Relaxed point defects in Na2ZnSe2 (Ibam)

Each is one defect in a periodic cell, named by the atoms that it adds and removes. Nearby atoms may have rearranged, and its site needn't be the most stable one. Unless it was free, the lattice is the bulk crystal's, which may come from another functional.

One Se vacancy (Na24Se23Zn12), relaxed in HSE06:
59
Lattice="10.0187 -5.8356 -3.0779 10.0187 5.8356 3.0779 0 0 12.3117" pbc="T T T"
Zn 10.138 -5.609 -1.831
Se 8.662 -4.47 -0.102
Na 9.011 -1.614 0.009
Na 15.594 -1.647 -0.01
Se 11.925 -1.374 -0.041
Se 5.165 -1.313 -0.01
Na 12.356 -4.22 0.19
Zn 10.014 -5.831 1.465
Zn 6.663 -0.057 1.536
Zn 13.329 -0.035 1.545
Se 11.466 -4.537 3.076
Na 7.733 -4.237 3.073
Na 11.02 -1.667 3.092
Na 4.331 -1.636 3.068
Se 8.081 -1.373 3.079
Se 14.812 -1.318 3.079
Se 11.853 1.226 3.098
Se 5.237 1.302 3.063
Na 8.906 1.627 3.079
Na 15.692 1.631 3.078
Na 12.225 4.072 3.08
Se 8.447 4.451 3.071
Zn 6.661 -0.034 4.621
Zn 13.357 -0.045 4.633
Zn 10.016 -5.818 4.696
Na 7.81 4.232 5.933
Na 12.385 -4.207 5.955
Se 11.44 4.612 5.997
Na 11.046 1.673 6.141
Na 8.986 -1.612 6.153
Na 15.749 -1.616 6.16
Se 11.918 -1.374 6.201
Se 5.206 -1.34 6.162
Se 8.089 1.302 6.166
Se 14.784 1.318 6.152
Na 4.446 1.64 6.158
Se 8.661 -4.471 6.263
Zn 6.674 -0.051 7.7
Zn 13.346 0.001 7.699
Zn 10.146 -5.599 7.992
Na 7.598 -4.31 9.236
Na 11.018 -1.67 9.226
Na 4.329 -1.601 9.247
Se 8.092 -1.412 9.233
Se 14.795 -1.315 9.238
Se 5.279 1.329 9.244
Se 11.865 1.32 9.214
Na 8.918 1.623 9.228
Na 15.712 1.63 9.232
Na 12.27 4.203 9.235
Se 8.663 4.539 9.244
Zn 6.688 -0.072 10.764
Zn 13.327 0.013 10.751
Se 8.086 1.296 12.301
Se 14.691 1.359 12.317
Na 4.616 1.671 12.296
Na 11.074 1.697 12.327
Na 7.819 4.24 12.525
Se 11.455 4.637 12.48
